Relaxed crystal structures

CePtSb (P63mc), relaxed in PBE:
{"group": "P6_3mc", "cell": {"a": 4.577, "c": 8.105}, "sites": [["Ce", "2a", 0, 0, 0], ["Pt", "2b", "1/3", "2/3", 0.2977], ["Sb", "2b", "1/3", "2/3", 0.7371]]}

CePtCu4 (F-43m), relaxed in r2SCAN:
{"group": "F-43m", "cell": {"a": 7.049}, "sites": [["Ce", "4a", 0, 0, 0], ["Pt", "4c", 0.25, 0.25, 0.25], ["Cu", "16e", 0.6238, 0.6238, 0.6238]]}
